Relaxed crystal structures

LaNiGa2 (Cmcm), relaxed in r2SCAN:
{"group": "Cmcm", "cell": {"a": 4.306, "b": 17.327, "c": 4.235}, "sites": [["La", "4c", 0, 0.11, 0.25], ["Ni", "4c", 0, 0.3212, 0.25], ["Ga", "4c", 0, 0.4593, 0.25], ["Ga", "4c", 0, 0.7503, 0.25]]}

LaNiAl2 (Cmcm), relaxed in r2SCAN:
{"group": "Cmcm", "cell": {"a": 4.084, "b": 11.227, "c": 6.923}, "sites": [["La", "4c", 0, 0.0504, 0.25], ["Ni", "4c", 0, 0.7814, 0.25], ["Al", "8f", 0, 0.3233, 0.0587]]}

LaNiGa2 (Cmcm), relaxed in r2SCAN:
{"group": "Cmcm", "cell": {"a": 4.067, "b": 11.17, "c": 6.789}, "sites": [["La", "4c", 0, 0.0561, 0.25], ["Ni", "4c", 0, 0.7812, 0.25], ["Ga", "8f", 0, 0.3317, 0.0588]]}

LaNiIn2 (Cmcm), relaxed in r2SCAN:
{"group": "Cmcm", "cell": {"a": 4.38, "b": 11.12, "c": 7.467}, "sites": [["La", "4c", 0, 0.0603, 0.25], ["Ni", "4c", 0, 0.7826, 0.25], ["In", "8f", 0, 0.3455, 0.0528]]}
